Relaxed structures: amorphous Si52H26N22 at 2.080 g/cm³

A learned potential made each cell by melting and quenching, and DFT then relaxed it at 0 K.

A cell of the glass, at a fixed density (H31N27Si63), relaxed in r2SCAN+rVV10:
121
Lattice="12.0264 0 0 0 12.0264 0 0 0 12.0264" pbc="T T T"
H 3.547 8.831 0.139
Si 0.104 0.764 0.24
N 0.582 2.419 0.324
H 4.894 3.972 0.279
N 6.5 8.167 0.588
N 8.611 10.427 0.563
N 9.3 7.782 0.75
N 10.537 0.424 0.814
N 7.885 4.508 0.771
N 2.027 6.759 0.846
Si 11.051 7.971 0.92
H 7.845 5.48 1.032
N 11.346 9.702 1.02
Si 1 10.116 1.003
H 7.059 4.004 1.064
Si 9.303 1.582 1.2
Si 7.989 8.916 1.227
N 1.158 11.812 1.164
H 2.112 0.104 1.299
H 3.414 3.67 1.304
H 5.514 5.825 1.254
Si 2.971 8.182 1.32
Si 10.101 10.872 1.374
Si 10.617 4.315 1.686
Si 1.163 3.05 1.849
Si 5.7 7.182 1.806
H 8.261 0.873 1.981
N 0.309 4.554 2.003
N 2.825 3.443 2.103
Si 1.124 6.096 2.191
N 1.976 9.329 2.182
N 9.94 2.796 2.304
H 9.874 5.428 2.278
N 11.785 7.192 2.313
H 5.898 2.543 2.416
N 4.212 7.789 2.45
H 0.778 2.09 2.901
H 6.66 7.039 2.924
N 2.402 5.984 3.46
Si 3.077 4.359 3.56
Si 7.979 9.314 3.584
Si 9.839 10.761 3.709
Si 5.641 2.865 3.849
Si 1.863 9.776 3.875
Si 9.616 2.539 4.034
N 4.763 4.39 3.969
Si 3.503 7.292 3.965
Si 11.241 7.43 3.969
H 2.506 11.098 4.086
H 4.738 11.848 4.171
H 2.36 3.58 4.588
H 0.633 4.499 4.641
Si 9.019 7.536 4.551
Si 11.686 9.624 4.627
N 2.663 8.546 4.825
Si 5.106 0.928 5.112
Si 7.593 3.258 5.052
N 4.76 6.927 5.092
Si 9.395 0.508 5.218
H 1.087 1.886 5.296
Si 5.439 5.361 5.254
Si 11.911 5.603 5.275
Si 9.974 4.31 5.439
Si 7.898 5.698 5.418
Si 6.983 9.728 5.737
Si 7.143 0.068 6.183
Si 5.275 8.099 6.375
Si 3.062 8.771 6.558
Si 1.154 1.351 6.693
Si 8.906 8.778 6.805
H 2.695 10.187 6.847
Si 11.037 9.862 6.865
Si 11.04 0.238 6.991
Si 3.609 1.169 6.984
Si 6.996 3.148 7.364
Si 5.139 4.608 7.442
Si 0.469 5.802 7.505
Si 10.199 3.613 7.605
Si 8.296 6.629 7.581
Si 3.165 3.352 7.829
Si 0.647 3.416 7.871
H 8.161 3.911 7.982
Si 6.022 6.684 8.231
Si 6.86 1.036 8.417
Si 1.888 7.49 8.371
Si 10.343 5.817 8.463
Si 0.13 8.992 8.725
Si 10.435 1.708 8.844
Si 4.662 0.215 8.957
Si 8.858 9.432 9.365
N 11.974 2.654 9.617
H 0.479 10.13 9.632
H 0.654 1.937 9.839
Si 3.744 2.233 9.825
N 5.441 7.144 9.822
N 2.472 6.976 10.022
Si 10.821 7.566 10.021
H 8.542 4.174 10.12
Si 8.644 1.149 10.279
H 6.155 4.146 10.326
H 1.798 4.54 10.308
N 7.767 8.41 10.306
Si 4.061 6.359 10.496
H 2.51 1.977 10.639
H 5.317 9.56 10.697
H 0.143 0.34 10.839
Si 4.746 4.075 10.815
N 1.05 4.866 10.923
Si 6.151 8.363 10.871
H 6.748 11.039 10.897
H 8.236 6.012 11.044
Si 8.235 11.051 10.976
Si 8.847 7.343 11.129
Si 11.97 3.609 11.224
Si 1.31 6.54 11.312
Si 8.832 3.87 11.533
N 11.806 7.336 11.48
N 8.638 2.173 11.717
H 1.524 9.622 11.736
N 10.502 4.208 11.94
H 4.229 6.792 11.899

A cell of the glass, at a fixed density (H32N26Si63), relaxed in r2SCAN+rVV10:
121
Lattice="12.0024 0 0 0 12.0024 0 0 0 12.0024" pbc="T T T"
Si 11.373 2.199 0.275
N 9.395 7.059 0.679
Si 2.986 2.73 0.84
H 9.188 9.413 0.808
H 9.866 0.809 0.892
Si 6.124 4.596 0.874
Si 7.862 3.144 1.047
N 9.184 4.292 1.042
N 11.83 5.171 1.048
N 11.738 8.136 1.193
H 1.372 10.247 1.157
Si 10.751 3.921 1.719
Si 4.759 11.187 1.678
Si 0.08 6.608 1.996
Si 0.368 9.522 1.964
Si 2.386 6.639 2.084
Si 9.404 9.908 2.147
Si 9.083 0.727 2.164
N 8.302 11.212 2.217
N 7.904 1.971 2.332
N 11.016 10.559 2.33
Si 3.963 1.29 2.435
Si 9.309 7.013 2.42
Si 2.954 4.488 2.498
H 0.685 0.523 2.658
H 8.192 6.139 2.849
Si 6.694 11.456 2.763
Si 5.224 5.061 2.961
N 10.797 6.384 3.132
N 9.092 8.561 3.156
Si 11.529 11.889 3.323
N 10.183 0.927 3.44
H 2.823 1.038 3.372
N 10.586 3.644 3.51
N 1.057 9.08 3.512
Si 2.573 8.188 3.738
Si 5.093 2.906 3.781
H 3.708 9.137 3.754
Si 7.192 1.969 3.939
H 5.834 7.888 4.245
N 6.948 0.225 4.261
Si 10.73 5.171 4.363
Si 10.037 2.26 4.497
H 3.578 11.137 4.541
Si 2.699 4.278 4.81
Si 5.421 6.59 4.874
Si 9.288 8.392 4.875
N 11.927 11.306 4.87
N 8.39 2.565 5.035
Si 0.297 9.612 4.953
N 4.086 3.226 5.216
Si 3.093 6.562 5.431
N 10.87 8.806 5.476
H 8.29 9.323 5.485
H 1.62 1.488 5.568
Si 0.517 4.679 5.839
Si 9.1 6.172 5.75
Si 6.528 11.882 5.911
N 10.868 1.706 5.961
H 1.3 9.405 6.028
Si 3.81 11.507 5.97
N 5.048 0.755 6.139
Si 11.363 0.029 6.326
H 5.541 8.594 6.5
Si 4.77 2.397 6.59
Si 7.855 2.312 6.694
Si 6.957 6.12 6.707
Si 2.049 0.747 6.791
Si 5.401 10.032 6.82
N 7.763 0.583 6.887
H 9.993 6.366 6.945
Si 11.447 2.945 7.088
N 6.316 3.002 7.097
Si 10.58 9.249 7.143
N 10.199 10.965 7.068
Si 1.563 6.266 7.244
N 0.672 11.926 7.436
H 8.802 2.941 7.619
H 9.327 8.615 7.576
H 0.606 2.311 7.73
Si 8.919 11.792 7.879
Si 3.077 2.339 8.095
Si 6.249 4.453 8.136
Si 0.38 8.112 8.344
H 5.57 10.233 8.286
H 9.589 0.932 8.508
Si 2.172 4.401 8.664
Si 7.783 7.027 8.761
N 1.452 9.401 8.765
H 8.279 10.855 8.83
Si 0.976 11.061 8.914
H 7.995 8.475 9.056
H 2.378 9.187 9.123
Si 10.421 3.481 9.179
H 4.042 7.806 9.251
H 6.614 1.647 9.405
H 3.563 1.758 9.383
Si 4.323 4.7 9.475
H 2.167 11.691 9.517
Si 9.525 5.632 9.649
H 11.751 11.158 9.742
Si 11.412 6.875 10.091
Si 0.596 3.521 10.222
Si 6.424 6.149 10.36
Si 4.292 6.885 10.404
H 9.549 0.511 10.518
H 4.638 11.275 10.549
Si 9.537 1.968 10.804
Si 6.428 1.716 10.884
H 10.329 9.416 11.348
H 6.797 10.573 11.316
Si 4.766 3.37 11.417
H 1.931 8.255 11.434
Si 1.408 1.612 11.47
N 7.976 2.278 11.545
Si 0.6 5.397 11.472
Si 5.709 11.57 11.556
Si 2.428 6.894 11.801
Si 8.834 5.609 11.931
N 7.093 5.654 11.852
Si 10.607 8.054 11.878

A cell of the glass, at a fixed density (H31N27Si63), relaxed in r2SCAN+rVV10:
121
Lattice="12.0264 0 0 0 12.0264 0 0 0 12.0264" pbc="T T T"
H 10.313 2.363 0.202
Si 6.792 9.131 0.341
Si 10.573 11.148 0.279
Si 4.275 2.127 0.647
H 7.638 5.495 0.554
N 9.854 6.785 0.555
N 10.156 9.568 0.721
Si 6.045 3.713 0.894
Si 4.857 10.167 1.035
H 1.622 8.95 1.202
Si 0.527 0.92 1.543
H 11.714 3.201 1.529
H 0.453 5.372 1.596
N 7.753 8.649 1.681
N 11.122 11.964 1.69
Si 1.827 5.882 1.819
N 0.361 2.577 1.957
Si 4.238 0.173 2.077
Si 9.273 9.306 2.145
Si 9.807 6.513 2.29
Si 1.983 8.103 2.377
Si 5.288 5.324 2.496
N 5.584 7.07 2.533
Si 4.349 8.379 2.515
H 10.69 5.411 2.72
H 0.653 2.91 2.865
N 8.239 6.211 2.914
Si 7.203 7.583 2.904
N 10.172 8.067 2.944
H 7.892 5.268 3.047
H 9.39 1.255 3.145
N 8.955 10.681 3.144
Si 10.123 12.002 3.097
Si 2.059 0.17 3.172
Si 5.839 1.208 3.394
Si 3.225 4.851 3.425
H 2.244 1.464 3.938
H 10.179 8.083 3.958
Si 4.243 2.773 4.271
Si 0.877 8.726 4.333
Si 6.116 4.152 4.369
N 7.414 8.563 4.357
Si 7.904 10.237 4.534
Si 4.424 9.4 4.587
N 11.061 11.842 4.567
H 11.898 7.746 4.833
Si 0.579 11.032 4.765
Si 5.686 11.406 4.918
H 8.888 0.924 5.377
Si 3.205 5.968 5.546
Si 6.15 8.185 5.521
Si 2.679 8.388 5.743
Si 5.519 5.933 5.832
Si 9.857 11.922 5.818
N 8.949 10.431 5.937
H 0.838 3.938 6.301
H 9.519 7.937 6.31
Si 7.074 3.91 6.379
Si 3.717 2.262 6.493
N 0.92 11.098 6.497
Si 2.244 4.152 6.75
Si 4.216 11.921 6.81
Si 9.382 9.199 7.074
Si 2.437 10.339 7.082
N 10.495 0.239 7.374
H 9.542 5.877 7.368
H 8.507 1.788 7.497
H 10.864 3.452 7.75
Si 8.407 5.051 7.822
N 10.913 9.556 7.843
Si 11.724 11.127 7.77
Si 5.523 2.915 7.855
Si 6.521 8.396 7.852
Si 6.331 6.086 8.056
H 11.222 6.985 8.171
H 4.9 11.876 8.151
N 8.165 8.883 8.321
Si 9.278 0.918 8.419
H 7.473 11.489 8.483
H 6.155 1.79 8.613
Si 2.602 5.091 8.795
H 0.527 2.251 8.899
H 8.729 4.143 8.94
Si 11.4 8.253 8.908
Si 11.243 2.939 9.096
N 8.167 11.849 9.136
Si 4.872 4.73 9.221
Si 1.701 9.95 9.254
N 0.535 11.305 9.25
N 1.061 8.349 9.372
Si 4.721 8.553 9.524
N 10.049 1.815 9.652
Si 2.485 7.298 9.67
Si 8.533 8.556 9.985
N 2.761 1.164 10.145
H 11.183 5.963 10.164
N 10.253 8.358 10.232
Si 1.497 0.003 10.517
N 7.768 7.104 10.545
Si 11.562 4.625 10.658
N 2.367 10.527 10.723
Si 4.328 0.744 10.752
Si 1.768 4.345 10.792
H 9.116 4.889 10.84
Si 7.917 11.424 10.784
Si 4.089 10.381 10.907
N 7.746 9.742 11.008
Si 6.058 7.32 11.091
H 6.702 0.063 11.318
Si 9.421 1.711 11.263
H 8.063 2.302 11.308
H 11.673 10.96 11.369
Si 2.25 2.215 11.505
Si 5.036 5.261 11.493
N 9.269 0.028 11.638
Si 8.611 6.035 11.622
Si 2.867 6.095 11.773
N 0.998 0.981 11.877
Si 10.693 8.154 11.904
H 10.976 4.37 11.987
H 0.123 7.966 11.971

A cell of the glass, at a fixed density (H32N26Si63), relaxed in r2SCAN+rVV10:
121
Lattice="12.0024 0 0 0 12.0024 0 0 0 12.0024" pbc="T T T"
H 9.827 3.695 0.028
H 0.203 2.309 0.136
N 10.898 10.877 0.093
N 2.52 11.568 0.194
Si 7.661 10.917 0.323
Si 6.174 1.54 0.446
H 7.19 6.477 0.478
Si 11.652 9.355 0.471
Si 2.773 9.995 0.849
N 6.155 10.274 0.831
Si 3.144 1.012 0.895
H 10.055 1.172 1.039
N 1.296 9.142 1.004
Si 1.445 7.381 1.109
N 4.838 0.716 1.173
H 0.056 6.882 1.246
N 1.507 4.199 1.324
H 6.831 2.464 1.396
H 10.797 8.726 1.51
Si 10.227 11.761 1.472
N 4.486 4.047 1.779
N 8.605 11.094 1.781
H 5.159 4.799 1.916
H 5.376 8.01 2.031
Si 5.218 11.195 2.001
H 2.483 1.363 2.166
N 3.844 10.148 2.242
H 4.852 3.241 2.288
Si 2.899 4.523 2.384
H 1.087 11.196 2.422
Si 0.169 4.229 2.556
Si 2.744 6.819 2.929
Si 4.345 8.563 2.971
Si 11.88 11.611 3.168
Si 7.845 11.052 3.386
N 6.162 11.649 3.409
H 9.525 2.211 3.771
H 5.686 2.158 3.924
H 8.663 0.018 4.161
Si 1.771 3.558 4.19
Si 11.183 6.172 4.173
Si 0.553 1.531 4.386
Si 9.902 8.075 4.401
H 5.757 6.641 4.485
Si 5.766 0.889 4.71
Si 11.362 9.864 4.712
Si 7.764 9.099 4.754
Si 10.466 2.423 4.915
Si 1.412 6.703 4.858
Si 5.561 8.069 4.919
H 7.679 6 5.174
Si 2.928 10.459 5.307
H 6.404 4.107 5.482
Si 10.4 4.588 5.69
Si 1.27 8.865 5.737
Si 1.753 0.377 6.049
Si 1.989 4.705 6.243
Si 3.918 1.286 6.425
Si 8.485 5.702 6.381
Si 10.406 11.006 6.518
Si 7.262 1.357 6.596
Si 9.621 1.228 6.68
Si 6.36 3.746 6.94
Si 8.525 9.713 6.982
Si 4.678 7.973 7.179
Si 3.956 3.5 7.337
Si 11.88 4.766 7.485
Si 3.671 10.103 7.495
N 7.457 4.985 7.637
Si 9.248 7.592 7.556
Si 0.297 11.636 7.773
H 5.908 7.731 7.973
Si 1.139 8.185 8.029
Si 4.604 0.051 8.348
Si 11.311 6.908 8.427
N 7.502 10.159 8.378
Si 6.916 11.887 8.445
Si 2.969 6.788 8.46
Si 10.871 1.185 8.786
H 6.02 3.114 8.869
Si 1.756 10.203 8.911
N 8.136 7.528 8.991
N 3.544 3.416 9.089
Si 7.788 5.825 9.152
Si 11.636 3.35 9.376
H 10.671 10.008 9.602
Si 2.527 4.713 9.718
H 3.569 7.425 9.687
N 3.746 0.616 9.8
Si 7.583 9 9.76
N 9.746 0.463 10.012
N 9.173 5.322 10.035
Si 8.098 1.033 10.177
N 8.101 2.8 10.242
Si 6.559 3.599 10.155
N 6.483 5.327 10.221
H 1.161 0.741 10.342
Si 3.817 2.237 10.324
N 1.059 3.912 10.321
H 5.448 10.576 10.388
Si 10.373 6.49 10.52
Si 2.302 11.804 10.487
Si 9.579 3.742 10.557
Si 9.98 10.838 10.609
N 6.297 8.267 10.735
H 3.167 5.078 11.019
N 8.414 10.076 10.974
H 3.331 8.507 11.058
H 11.62 8.588 11.203
N 5.41 2.733 11.252
H 9.702 7.573 11.269
Si 6.19 6.631 11.387
H 11.272 5.772 11.459
Si 5.367 9.531 11.451
N 7.337 0.532 11.684
N 2.832 2.289 11.744
H 1.96 6.841 11.821
N 3.766 9.069 11.787
Si 1.353 3.219 11.897
H 4.832 6.449 11.939
H 4.995 3.398 11.964

A cell of the glass, at a fixed density (H31N27Si62), relaxed in r2SCAN+rVV10:
120
Lattice="11.9745 0 0 0 11.9745 0 0 0 11.9745" pbc="T T T"
Si 4.269 3.612 0.011
Si 8.043 8.42 0.026
Si 1.652 11.795 0.1
N 10.933 2.111 0.325
H 2.809 3.578 0.325
N 9.262 4.53 0.335
Si 5.086 5.786 0.33
H 4.402 8.604 0.38
N 6.749 5.709 0.851
H 11.516 2.439 1.095
Si 11.459 9.702 1.138
N 10.807 11.377 1.122
Si 5.26 11.902 1.074
Si 2.397 8.203 1.199
H 10.416 8.665 1.277
H 6.889 2.722 1.446
H 10.752 6.302 1.637
Si 5.442 2.389 1.679
N 7.765 8.075 1.728
Si 9.906 5.101 1.857
Si 3.573 6.395 2.055
Si 7.317 6.474 2.261
H 10.739 4.026 2.447
H 8.393 10.532 2.419
H 1.722 3.799 2.476
Si 1.801 11.656 2.457
Si 10.875 0.006 2.76
Si 1.143 9.375 2.81
Si 7.502 9.419 2.848
H 9.197 1.744 2.92
N 8.584 5.481 2.904
Si 5.189 10.214 2.942
N 0.47 0.747 3.042
H 6.26 6.535 3.271
N 9.656 1.001 3.432
Si 4.799 3.954 3.382
Si 3.999 8.178 3.565
H 10.796 10.778 3.638
Si 2.422 4.027 3.774
Si 3.338 0.153 4.193
H 3.925 1.509 4.237
N 4.724 11.087 4.431
Si 8.492 4.813 4.539
Si 0.855 1.357 4.62
H 9.642 3.862 4.604
N 1.863 2.751 4.849
H 10.588 7.002 4.799
Si 1.866 8.183 4.783
Si 7.773 8.515 4.981
Si 1.598 5.843 5.128
Si 9.793 1.076 5.155
Si 6.405 3.737 5.237
Si 5.622 7.534 5.15
N 1.922 0.122 5.28
Si 9.285 6.817 5.512
N 11.42 1.534 5.589
H 8.798 2.006 5.716
H 9.498 11.692 5.697
Si 5.522 11.428 5.958
Si 5.591 5.581 6.432
Si 2.343 3.149 6.511
Si 5.962 1.687 6.629
Si 3.278 5.29 6.659
Si 7.071 9.792 6.807
H 10.762 4.926 6.933
Si 1.782 11.469 6.871
Si 0.268 4.977 7.049
H 9.582 6.941 6.962
Si 1.777 9.185 7.123
Si 11.802 1.877 7.253
N 0.804 3.304 7.333
Si 5.581 8.032 7.42
Si 3.9 11.723 7.63
N 0.514 0.326 7.83
Si 3.947 2.058 7.781
H 9.846 2.93 7.782
N 6.181 6.418 7.945
H 10.184 10.853 7.957
N 10.386 2.134 8.116
H 7.789 3.355 8.248
N 0.654 6.071 8.367
Si 8.61 10.747 8.37
Si 3.527 8.302 8.456
Si 2.416 6.162 8.649
H 8.729 7.968 8.681
N 8.332 0.411 8.79
Si 6.631 0.73 8.833
H 9.037 5.612 8.941
Si 11.594 11.321 8.947
H 4.868 4.641 9.156
Si 0.54 9.207 9.239
Si 9.613 1.345 9.41
Si 5.853 5.697 9.498
Si 9.327 6.933 9.548
Si 11.675 7.023 9.498
H 8.837 9.917 9.575
Si 7.523 3.228 9.718
Si 4.382 10.881 9.662
N 6.096 11.293 9.713
N 6.28 2.07 9.888
H 2.689 5.452 9.932
N 4.117 9.18 9.878
Si 4.542 2.295 10.108
N 10.792 0.292 10.166
N 7.128 4.772 10.298
N 8.968 2.568 10.412
H 11.146 4.056 10.561
N 5.228 6.722 10.765
H 0.179 6.679 10.873
N 8.553 7.005 11.127
Si 5.114 8.416 11.06
Si 3.724 0.351 11.295
N 6.643 9.2 11.327
Si 6.712 10.965 11.333
Si 10.131 3.358 11.397
H 8.119 11.413 11.444
Si 1.246 9.514 11.511
Si 7.948 5.456 11.641
Si 11.379 0.499 11.83
H 9.074 9.457 11.859

A cell of the glass, at a fixed density (H31N27Si63), relaxed in r2SCAN+rVV10:
121
Lattice="12.0264 0 0 0 12.0264 0 0 0 12.0264" pbc="T T T"
Si 0.937 7.904 0.009
Si 10.797 2.096 0.051
Si 0.393 5.611 0.059
Si 3.297 7.503 0.128
Si 9.158 0.499 0.232
N 5.857 5.355 0.16
Si 9.606 6.35 0.639
Si 7.852 9.314 0.735
Si 6.571 3.825 0.754
H 1.455 4.878 0.789
Si 5.57 1.771 0.934
Si 3.986 10.532 0.852
N 10.911 5.296 0.979
H 3.388 6.336 1.038
Si 6.693 6.63 1.044
H 10.034 7.724 0.95
N 4.071 8.773 1.037
Si 11.784 9.542 1.299
H 0.718 10.679 1.261
Si 6.237 10.838 1.522
N 11.416 2.644 1.582
N 8.223 5.975 1.588
Si 7.488 0.712 1.831
H 4.452 1.666 1.926
Si 0.491 1.378 1.996
H 8.412 8.858 2.048
Si 10.946 4.121 2.257
H 11.7 0.2 2.45
N 5.843 7.1 2.462
Si 7.927 4.592 2.585
Si 4.647 8.349 2.644
H 4.67 4.887 3.013
Si 3.035 11.006 2.961
N 9.399 3.885 3.072
H 3.485 7.712 3.338
H 2.199 9.796 3.276
N 1.334 1.924 3.423
N 0.071 4.43 3.484
H 0.53 7.541 3.556
Si 11.574 8.673 3.632
Si 5.225 10.469 3.644
Si 5.586 5.859 3.651
H 10.235 8.014 3.711
H 0.137 5.344 3.916
N 7.059 5.033 4.044
Si 7.973 0.905 4.143
Si 2.224 0.694 4.277
H 3.095 4.644 4.324
Si 0.458 3.047 4.425
Si 9.39 2.848 4.489
N 10.962 2.289 4.859
H 4.108 7.054 4.943
N 4.973 6.536 5.103
Si 5.893 0.358 5.169
Si 3.95 1.643 5.492
Si 3.065 3.796 5.532
H 6.249 3.108 5.573
Si 7.164 4.274 5.593
N 1.396 3.372 5.817
N 8.786 3.738 5.899
Si 11.987 9.566 5.919
Si 0.859 11.71 5.901
Si 10.98 1.036 6.102
H 2.93 8.956 6.057
Si 8.995 11.792 6.089
H 5.237 9.284 6.455
Si 4.95 5.894 6.685
H 1.718 6.993 6.694
N 3.773 4.692 6.855
N 6.575 5.256 6.924
Si 1.829 8.459 6.937
H 0.175 4.984 7.131
Si 6.997 0.439 7.245
Si 10.018 9.968 7.233
H 7.008 7.928 7.301
H 9.174 8.739 7.346
Si 0.768 3.624 7.508
Si 9.215 3.514 7.582
Si 5.657 8.452 7.615
Si 3.344 1.738 7.838
N 4.554 7.088 7.845
Si 1.893 11.9 8
Si 11.121 2.187 8.101
H 11.516 6.47 8.053
N 2.282 3.083 8.307
Si 7.318 5.129 8.449
N 9.036 5.133 8.36
Si 3.251 4.466 8.497
Si 7.4 2.339 8.652
N 2.347 8.615 8.657
N 2.277 5.785 9.012
N 11.481 6.418 9.079
Si 3.276 7.188 9.065
Si 3.008 10.206 9.141
Si 5.09 2.603 9.347
Si 0.089 0.469 9.448
Si 5.316 9.772 9.432
Si 6.385 11.736 9.435
H 11.633 7.354 9.468
Si 10.224 11.026 9.485
N 4.588 4.305 9.627
Si 0.753 5.122 9.648
H 8.111 8.346 9.563
Si 10.033 5.528 9.698
N 6.717 6.097 9.715
Si 8.447 0.534 10.029
H 10.695 4.319 10.186
Si 7.798 7.25 10.498
Si 5.232 5.647 10.587
N 4.067 6.988 10.635
H 0.573 8.383 10.661
H 5.414 9.133 10.759
Si 4.846 0.894 10.872
N 9.247 6.388 10.934
Si 2.873 11.568 11.122
H 1.672 2.41 11.271
H 10.041 3.209 11.456
Si 0.957 1.125 11.571
H 7.664 3.464 11.805
Si 9.878 10.297 11.886
N 7.163 7.871 11.975
